Relaxed structures: Pnma Ni2Si(001) on P21/c MoO2(10-1)

3 cells of Ni2Si(001) on 2 of MoO2(10-1), with [100] along [010]; the film is strained by +0.4% and −1.0% in the plane and +0.4% along its normal. The learned potential PET-MAD placed the film on the substrate, for up to three pairs of terminations. DFT then relaxed up to 6 Å on each side of the interface, with the rest of the substrate held and the rest of the film rigid, and the same atoms of each slab alone.

The interface (20 Mo, 48 Ni, 40 O and 24 Si atoms), relaxed in r2SCAN+rVV10:
132
Lattice="4.8651 0 0 0 11.1374 0 0 0 40.32" pbc="T T F"
O 2.502 3.88 7.145
O 2.502 9.448 7.145
O 3.004 1.195 7.444
O 3.004 6.764 7.444
Mo 2.446 5.237 8.464
Mo 2.446 10.806 8.464
Mo 2.501 2.646 8.61
Mo 2.501 8.215 8.61
O 1.345 1.166 9.336
O 1.345 6.735 9.336
O 1.301 3.983 9.5
O 1.301 9.552 9.5
O 3.786 5.324 9.761
O 3.786 10.893 9.761
O 3.866 2.633 9.886
O 3.866 8.202 9.886
Mo 0.01 1.041 10.871
Mo 0.01 6.609 10.871
Mo 4.824 4.136 10.992
Mo 4.824 9.704 10.992
O 0.969 2.561 11.85
O 0.969 8.13 11.85
O 1.082 5.424 12.01
O 1.082 10.992 12.01
O 3.488 1.197 12.189
O 3.488 6.765 12.189
O 3.401 4.048 12.347
O 3.401 9.617 12.347
Mo 2.395 2.472 13.25
Mo 2.395 8.04 13.25
Mo 2.471 0.005 13.413
Mo 2.471 5.574 13.413
O 1.436 9.562 14.247
O 1.43 3.987 14.276
O 1.325 1.288 14.429
O 1.315 6.848 14.4
O 3.759 2.624 14.667
O 3.756 8.2 14.662
O 3.868 5.484 14.814
O 3.876 11.061 14.812
Mo 0.073 9.482 15.646
Mo 0.028 3.916 15.694
Mo 4.826 1.437 15.841
Mo 4.851 7.012 15.8
O 1.031 5.418 16.638
O 1.224 8.276 16.693
O 1.04 11.005 16.665
O 1.145 2.708 16.816
O 3.526 4.087 17.162
O 3.652 9.692 17.152
O 3.46 1.345 17.341
O 3.522 6.868 17.31
Mo 2.33 5.38 18.091
Mo 2.355 10.864 18.086
Mo 2.368 2.921 18.237
Mo 2.524 8.47 18.151
O 0.818 4.178 18.879
O 1.217 7.008 18.916
O 1.223 1.236 19.038
O 0.982 9.51 18.983
Si 0.396 8.166 19.892
Si 0.081 1.002 20.239
Si 0.051 4.492 20.283
Ni 2.761 0.872 20.433
Ni 2.765 4.581 20.553
Ni 3.103 8.3 20.552
Ni 4.4 10.206 21.239
Ni 4.385 6.408 21.302
Ni 4.254 2.718 21.412
Si 2.019 2.727 21.742
Si 2.147 6.44 21.714
Si 2.177 10.153 21.696
Ni 0.948 8.306 22.143
Ni 0.932 0.839 22.328
Ni 0.922 4.604 22.348
Ni 3.342 0.864 22.992
Ni 3.349 4.559 23.035
Ni 3.374 8.283 22.996
Si 4.598 6.431 23.597
Si 4.596 10.138 23.555
Si 4.591 2.706 23.665
Ni 1.973 2.708 24.029
Ni 1.994 6.437 24.007
Ni 1.992 10.128 23.996
Ni 0.331 0.831 24.827
Ni 0.33 4.581 24.841
Ni 0.339 8.289 24.8
Si 2.591 0.846 25.231
Si 2.58 4.572 25.245
Si 2.587 8.283 25.242
Ni 3.816 2.711 25.878
Ni 3.816 6.424 25.878
Ni 3.816 10.136 25.878
Ni 1.384 2.71 26.472
Ni 1.384 6.422 26.472
Ni 1.384 10.135 26.472
Si 0.179 0.849 27.132
Si 0.179 4.561 27.132
Si 0.179 8.274 27.132
Ni 2.764 0.865 27.516
Ni 2.764 4.577 27.516
Ni 2.764 8.29 27.516
Ni 4.399 2.711 28.338
Ni 4.399 6.423 28.338
Ni 4.399 10.136 28.338
Si 2.112 2.718 28.704
Si 2.112 6.431 28.704
Si 2.112 10.143 28.704
Ni 0.89 0.859 29.394
Ni 0.89 4.571 29.394
Ni 0.89 8.284 29.394
Ni 3.326 0.86 29.971
Ni 3.326 4.572 29.971
Ni 3.326 8.285 29.971
Si 4.544 2.717 30.628
Si 4.544 6.429 30.628
Si 4.544 10.142 30.628
Ni 1.94 2.716 30.939
Ni 1.94 6.428 30.939
Ni 1.94 10.141 30.939
Ni 0.265 0.861 31.873
Ni 0.265 4.573 31.873
Ni 0.265 8.286 31.873
Si 2.506 0.862 32.418
Si 2.506 4.574 32.418
Si 2.506 8.286 32.418
Ni 3.759 2.717 32.748
Ni 3.759 6.429 32.748
Ni 3.759 10.142 32.748
Ni 1.287 2.718 33.194
Ni 1.287 6.431 33.194
Ni 1.287 10.143 33.194

The strained slab of Pnma Ni2Si(001) alone (48 Ni and 24 Si atoms), relaxed in r2SCAN+rVV10:
72
Lattice="4.8651 0 0 0 11.1374 0 0 0 25.92" pbc="T T F"
Si 0.232 0.82 6.445
Si 0.232 4.532 6.445
Si 0.232 8.245 6.445
Ni 2.684 0.82 6.775
Ni 2.684 4.532 6.775
Ni 2.684 8.245 6.775
Ni 4.303 2.676 7.535
Ni 4.303 6.388 7.535
Ni 4.303 10.101 7.535
Si 2.015 2.676 7.866
Si 2.015 6.388 7.866
Si 2.015 10.101 7.866
Ni 0.878 0.82 8.634
Ni 0.878 4.532 8.634
Ni 0.878 8.245 8.634
Ni 3.327 0.819 9.201
Ni 3.327 4.532 9.201
Ni 3.327 8.244 9.201
Si 4.549 2.676 9.839
Si 4.549 6.388 9.839
Si 4.549 10.101 9.839
Ni 1.96 2.676 10.203
Ni 1.96 6.388 10.203
Ni 1.96 10.101 10.203
Ni 0.284 0.819 11.073
Ni 0.284 4.532 11.073
Ni 0.284 8.244 11.073
Si 2.546 0.82 11.441
Si 2.546 4.532 11.441
Si 2.546 8.245 11.441
Ni 3.766 2.677 12.1
Ni 3.766 6.389 12.1
Ni 3.766 10.102 12.1
Ni 1.334 2.676 12.695
Ni 1.334 6.388 12.695
Ni 1.334 10.101 12.695
Si 0.129 0.814 13.354
Si 0.129 4.527 13.354
Si 0.129 8.239 13.354
Ni 2.714 0.83 13.738
Ni 2.714 4.543 13.738
Ni 2.714 8.255 13.738
Ni 4.349 2.676 14.56
Ni 4.349 6.389 14.56
Ni 4.349 10.101 14.56
Si 2.062 2.684 14.927
Si 2.062 6.396 14.927
Si 2.062 10.109 14.927
Ni 0.84 0.825 15.617
Ni 0.84 4.537 15.617
Ni 0.84 8.249 15.617
Ni 3.276 0.825 16.194
Ni 3.276 4.538 16.194
Ni 3.276 8.25 16.194
Si 4.494 2.682 16.85
Si 4.494 6.395 16.85
Si 4.494 10.107 16.85
Ni 1.89 2.682 17.162
Ni 1.89 6.394 17.162
Ni 1.89 10.107 17.162
Ni 0.215 0.827 18.096
Ni 0.215 4.539 18.096
Ni 0.215 8.252 18.096
Si 2.456 0.827 18.64
Si 2.456 4.54 18.64
Si 2.456 8.252 18.64
Ni 3.709 2.683 18.971
Ni 3.709 6.395 18.971
Ni 3.709 10.108 18.971
Ni 1.237 2.684 19.417
Ni 1.237 6.396 19.417
Ni 1.237 10.109 19.417

The interface (20 Mo, 48 Ni, 40 O and 24 Si atoms), relaxed in r2SCAN+rVV10:
132
Lattice="4.8651 0 0 0 11.1374 0 0 0 40.32" pbc="T T F"
O 2.502 3.88 7.151
O 2.502 9.448 7.151
O 3.004 1.195 7.45
O 3.004 6.764 7.45
Mo 2.446 5.237 8.47
Mo 2.446 10.806 8.47
Mo 2.501 2.646 8.617
Mo 2.501 8.215 8.617
O 1.345 1.166 9.343
O 1.345 6.735 9.343
O 1.301 3.983 9.506
O 1.301 9.552 9.506
O 3.786 5.324 9.768
O 3.786 10.893 9.768
O 3.866 2.633 9.892
O 3.866 8.202 9.892
Mo 0.01 1.041 10.877
Mo 0.01 6.609 10.877
Mo 4.824 4.136 10.998
Mo 4.824 9.704 10.998
O 0.969 2.561 11.857
O 0.969 8.13 11.857
O 1.082 5.424 12.016
O 1.082 10.992 12.016
O 3.488 1.197 12.195
O 3.488 6.765 12.195
O 3.401 4.048 12.354
O 3.401 9.617 12.354
Mo 2.395 2.472 13.257
Mo 2.395 8.04 13.257
Mo 2.471 0.005 13.42
Mo 2.471 5.574 13.42
O 1.44 3.998 14.269
O 1.46 9.556 14.29
O 1.331 1.285 14.425
O 1.347 6.855 14.436
O 3.768 2.625 14.644
O 3.783 8.199 14.652
O 3.884 5.494 14.797
O 3.892 11.057 14.791
Mo 0.043 3.912 15.665
Mo 0.056 9.486 15.681
Mo 4.817 1.441 15.84
Mo 4.839 7.017 15.835
O 1.016 10.99 16.65
O 1.027 5.448 16.668
O 1.144 2.723 16.76
O 1.139 8.259 16.853
O 3.555 4.051 17.094
O 3.55 9.713 17.095
O 3.454 1.359 17.289
O 3.479 6.916 17.25
Mo 2.404 5.297 18.057
Mo 2.326 10.978 18.131
Mo 2.5 8.558 18.225
Mo 2.406 2.882 18.271
O 1.235 1.316 18.897
O 1.085 4.214 19.061
O 1.093 9.623 19.137
O 1.863 6.854 19.316
Ni 4.519 1.227 19.964
Ni 4.398 4.845 19.967
Ni 4.466 8.68 20.006
Si 3.309 6.769 20.426
Si 3.398 10.511 20.645
Si 3.372 3.026 20.738
Ni 1.05 3.102 20.966
Ni 0.89 6.755 20.988
Ni 1.076 10.423 20.968
Ni 2.739 1.178 21.843
Ni 2.758 4.971 21.82
Ni 2.777 8.571 21.802
Si 0.477 1.191 22.17
Si 0.493 4.908 22.236
Si 0.52 8.614 22.25
Ni 4.151 3.053 22.917
Ni 4.139 6.766 22.905
Ni 4.146 10.461 22.897
Ni 1.702 6.766 23.44
Ni 1.707 10.468 23.442
Ni 1.713 3.057 23.451
Si 2.921 1.191 24.127
Si 2.921 4.91 24.112
Si 2.922 8.617 24.103
Ni 0.325 1.194 24.489
Ni 0.324 4.909 24.512
Ni 0.325 8.618 24.516
Ni 3.521 3.052 25.344
Ni 3.518 6.764 25.338
Ni 3.519 10.469 25.338
Si 0.931 3.05 25.713
Si 0.931 6.763 25.713
Si 0.931 10.475 25.713
Ni 2.135 1.189 26.371
Ni 2.135 4.901 26.371
Ni 2.135 8.614 26.371
Ni 4.569 1.191 26.968
Ni 4.569 4.904 26.968
Ni 4.569 8.616 26.968
Si 3.366 3.052 27.626
Si 3.366 6.764 27.626
Si 3.366 10.477 27.626
Ni 1.085 3.035 28.009
Ni 1.085 6.747 28.009
Ni 1.085 10.46 28.009
Ni 2.73 1.189 28.835
Ni 2.73 4.902 28.835
Ni 2.73 8.614 28.835
Si 0.446 1.183 29.232
Si 0.446 4.896 29.232
Si 0.446 8.608 29.232
Ni 4.102 3.042 29.881
Ni 4.102 6.755 29.881
Ni 4.102 10.467 29.881
Ni 1.663 3.04 30.42
Ni 1.663 6.753 30.42
Ni 1.663 10.465 30.42
Si 2.891 1.186 31.119
Si 2.891 4.898 31.119
Si 2.891 8.611 31.119
Ni 0.258 1.185 31.547
Ni 0.258 4.897 31.547
Ni 0.258 8.61 31.547
Ni 3.544 3.042 32.334
Ni 3.544 6.754 32.334
Ni 3.544 10.466 32.334
Si 0.988 3.042 32.716
Si 0.988 6.755 32.716
Si 0.988 10.467 32.716
Ni 2.143 1.186 33.218
Ni 2.143 4.899 33.218
Ni 2.143 8.611 33.218

The strained slab of Pnma Ni2Si(001) alone (48 Ni and 24 Si atoms), relaxed in r2SCAN+rVV10:
72
Lattice="4.8651 0 0 0 11.1374 0 0 0 26.88" pbc="T T F"
Ni 4.687 1.18 6.889
Ni 4.687 4.892 6.889
Ni 4.687 8.604 6.889
Si 3.5 3.036 7.348
Si 3.5 6.748 7.348
Si 3.501 10.461 7.348
Ni 1.216 3.036 7.771
Ni 1.216 6.748 7.771
Ni 1.216 10.461 7.771
Ni 2.791 1.18 8.547
Ni 2.791 4.892 8.547
Ni 2.791 8.605 8.547
Si 0.565 1.179 8.981
Si 0.565 4.892 8.981
Si 0.565 8.604 8.981
Ni 4.182 3.036 9.66
Ni 4.182 6.748 9.66
Ni 4.182 10.461 9.66
Ni 1.761 3.035 10.228
Ni 1.761 6.748 10.228
Ni 1.761 10.46 10.228
Si 2.997 1.179 10.859
Si 2.997 4.891 10.859
Si 2.997 8.603 10.859
Ni 0.389 1.179 11.265
Ni 0.389 4.892 11.264
Ni 0.389 8.604 11.265
Ni 3.584 3.034 12.105
Ni 3.584 6.746 12.105
Ni 3.584 10.459 12.105
Si 0.992 3.036 12.481
Si 0.992 6.748 12.481
Si 0.992 10.46 12.481
Ni 2.196 1.174 13.138
Ni 2.196 4.886 13.138
Ni 2.196 8.599 13.138
Ni 4.63 1.176 13.735
Ni 4.63 4.889 13.735
Ni 4.63 8.601 13.735
Si 3.427 3.037 14.393
Si 3.427 6.75 14.393
Si 3.427 10.462 14.393
Ni 1.146 3.02 14.776
Ni 1.146 6.733 14.776
Ni 1.146 10.445 14.776
Ni 2.791 1.174 15.602
Ni 2.791 4.887 15.602
Ni 2.791 8.599 15.602
Si 0.507 1.169 15.999
Si 0.507 4.881 15.999
Si 0.507 8.594 15.999
Ni 4.163 3.027 16.649
Ni 4.163 6.74 16.649
Ni 4.163 10.452 16.649
Ni 1.724 3.026 17.187
Ni 1.724 6.738 17.187
Ni 1.724 10.45 17.187
Si 2.952 1.171 17.886
Si 2.952 4.883 17.886
Si 2.952 8.596 17.886
Ni 0.319 1.17 18.314
Ni 0.319 4.883 18.314
Ni 0.319 8.595 18.314
Ni 3.606 3.027 19.101
Ni 3.606 6.739 19.101
Ni 3.606 10.452 19.101
Si 1.049 3.028 19.483
Si 1.049 6.74 19.483
Si 1.049 10.453 19.483
Ni 2.204 1.172 19.985
Ni 2.204 4.884 19.985
Ni 2.204 8.597 19.985

The interface (20 Mo, 48 Ni, 40 O and 24 Si atoms), relaxed in r2SCAN+rVV10:
132
Lattice="4.8651 0 0 0 11.1374 0 0 0 40.32" pbc="T T F"
O 2.502 3.88 7.114
O 2.502 9.448 7.114
O 3.004 1.195 7.412
O 3.004 6.764 7.412
Mo 2.446 5.237 8.432
Mo 2.446 10.806 8.432
Mo 2.501 2.646 8.579
Mo 2.501 8.215 8.579
O 1.345 1.166 9.305
O 1.345 6.735 9.305
O 1.301 3.983 9.468
O 1.301 9.552 9.468
O 3.786 5.324 9.73
O 3.786 10.893 9.73
O 3.866 2.633 9.855
O 3.866 8.202 9.855
Mo 0.01 1.041 10.839
Mo 0.01 6.609 10.839
Mo 4.824 4.136 10.961
Mo 4.824 9.704 10.961
O 0.969 2.561 11.819
O 0.969 8.13 11.819
O 1.082 5.424 11.979
O 1.082 10.992 11.979
O 3.488 1.197 12.158
O 3.488 6.765 12.158
O 3.401 4.048 12.316
O 3.401 9.617 12.316
Mo 2.395 2.472 13.219
Mo 2.395 8.04 13.219
Mo 2.471 0.005 13.382
Mo 2.471 5.574 13.382
O 1.442 3.999 14.238
O 1.446 9.554 14.253
O 1.329 1.285 14.368
O 1.34 6.852 14.425
O 3.763 2.648 14.622
O 3.768 8.182 14.626
O 3.876 5.498 14.777
O 3.877 11.053 14.777
Mo 0.049 3.936 15.634
Mo 0.036 9.455 15.641
Mo 4.864 1.46 15.741
Mo 4.817 7 15.836
O 1.022 10.975 16.59
O 1.197 2.74 16.698
O 1.003 5.44 16.723
O 1.104 8.289 16.85
O 3.584 4.138 17.116
O 3.557 9.603 17.113
O 3.577 1.338 17.246
O 3.427 6.913 17.323
Mo 2.376 10.977 17.944
Mo 2.487 2.826 18.108
Mo 2.346 5.325 18.127
Mo 2.392 8.488 18.249
O 1.604 1.305 18.861
O 1.214 6.884 19.114
O 1.025 9.961 19.136
O 1.055 3.874 19.166
Ni 2.721 3.673 20.31
Ni 2.805 6.855 20.271
Ni 2.707 10.28 20.264
Si 0.067 10.524 20.437
Si 0.077 3.341 20.461
Si 0.272 6.912 20.548
Ni 3.977 1.376 21.159
Ni 4.053 8.67 21.387
Ni 4.097 5.174 21.463
Ni 1.531 1.351 21.654
Ni 1.596 8.702 21.849
Ni 1.612 5.152 21.909
Si 2.765 3.17 22.504
Si 2.764 10.67 22.481
Si 2.832 6.934 22.595
Ni 0.256 3.211 22.815
Ni 0.247 10.626 22.799
Ni 0.255 6.939 22.956
Ni 3.465 1.347 23.682
Ni 3.42 5.033 23.772
Ni 3.429 8.821 23.751
Si 0.864 1.35 24.024
Si 0.82 5.046 24.118
Si 0.836 8.811 24.107
Ni 2.047 3.18 24.757
Ni 2.041 6.93 24.791
Ni 2.051 10.665 24.75
Ni 4.488 3.203 25.347
Ni 4.491 10.644 25.345
Ni 4.472 6.925 25.384
Si 3.271 1.351 26.016
Si 3.271 5.063 26.016
Si 3.271 8.776 26.016
Ni 0.991 1.367 26.4
Ni 0.991 5.079 26.4
Ni 0.991 8.792 26.4
Ni 2.639 3.222 27.233
Ni 2.639 6.934 27.233
Ni 2.639 10.647 27.233
Si 0.359 3.238 27.617
Si 0.359 6.951 27.617
Si 0.359 10.663 27.617
Ni 4.02 1.377 28.274
Ni 4.02 5.089 28.274
Ni 4.02 8.802 28.274
Ni 1.592 1.377 28.826
Ni 1.592 5.09 28.826
Ni 1.592 8.802 28.826
Si 2.767 3.235 29.553
Si 2.767 6.947 29.553
Si 2.767 10.659 29.553
Ni 0.215 3.235 29.887
Ni 0.215 6.947 29.887
Ni 0.215 10.66 29.887
Ni 3.415 1.379 30.715
Ni 3.415 5.091 30.715
Ni 3.415 8.803 30.715
Si 0.894 1.379 31.057
Si 0.894 5.092 31.057
Si 0.894 8.804 31.057
Ni 2.081 3.236 31.932
Ni 2.081 6.948 31.932
Ni 2.081 10.66 31.932
Ni 4.479 3.235 32.288
Ni 4.479 6.948 32.288
Ni 4.479 10.66 32.288
Si 3.29 1.379 33.019
Si 3.29 5.092 33.019
Si 3.29 8.804 33.019
Ni 0.946 1.379 33.23
Ni 0.946 5.091 33.23
Ni 0.946 8.804 33.23

The strained slab of Pnma Ni2Si(001) alone (48 Ni and 24 Si atoms), relaxed in r2SCAN+rVV10:
72
Lattice="4.8651 0 0 0 11.1374 0 0 0 25.92" pbc="T T F"
Ni 2.578 3.199 6.521
Ni 2.578 6.911 6.521
Ni 2.578 10.623 6.521
Si 0.256 3.198 6.749
Si 0.256 6.911 6.75
Si 0.256 10.623 6.749
Ni 3.934 1.342 7.448
Ni 3.935 5.055 7.448
Ni 3.935 8.767 7.448
Ni 1.469 1.341 7.827
Ni 1.47 5.054 7.828
Ni 1.47 8.766 7.828
Si 2.727 3.197 8.691
Si 2.727 6.91 8.691
Si 2.727 10.623 8.691
Ni 0.185 3.198 9.06
Ni 0.185 6.91 9.061
Ni 0.185 10.623 9.06
Ni 3.397 1.341 9.869
Ni 3.396 5.054 9.869
Ni 3.396 8.766 9.869
Si 0.82 1.342 10.234
Si 0.819 5.055 10.235
Si 0.819 8.767 10.235
Ni 2.011 3.199 10.911
Ni 2.011 6.912 10.911
Ni 2.011 10.624 10.911
Ni 4.445 3.197 11.519
Ni 4.445 6.91 11.519
Ni 4.445 10.622 11.519
Si 3.24 1.337 12.163
Si 3.24 5.049 12.163
Si 3.24 8.761 12.163
Ni 0.959 1.353 12.547
Ni 0.959 5.065 12.547
Ni 0.959 8.777 12.547
Ni 2.607 3.208 13.38
Ni 2.607 6.92 13.38
Ni 2.607 10.632 13.38
Si 0.327 3.224 13.764
Si 0.327 6.937 13.764
Si 0.327 10.649 13.764
Ni 3.989 1.363 14.421
Ni 3.989 5.075 14.421
Ni 3.989 8.788 14.421
Ni 1.561 1.363 14.973
Ni 1.561 5.076 14.973
Ni 1.561 8.788 14.973
Si 2.735 3.22 15.7
Si 2.735 6.933 15.7
Si 2.735 10.645 15.7
Ni 0.183 3.221 16.034
Ni 0.183 6.933 16.034
Ni 0.183 10.646 16.034
Ni 3.384 1.364 16.862
Ni 3.384 5.077 16.862
Ni 3.384 8.789 16.862
Si 0.862 1.365 17.204
Si 0.862 5.078 17.204
Si 0.862 8.79 17.204
Ni 2.05 3.221 18.079
Ni 2.05 6.934 18.079
Ni 2.05 10.646 18.079
Ni 4.448 3.221 18.434
Ni 4.448 6.934 18.434
Ni 4.448 10.646 18.434
Si 3.258 1.365 19.166
Si 3.258 5.077 19.166
Si 3.258 8.79 19.166
Ni 0.914 1.365 19.377
Ni 0.914 5.077 19.377
Ni 0.914 8.789 19.377
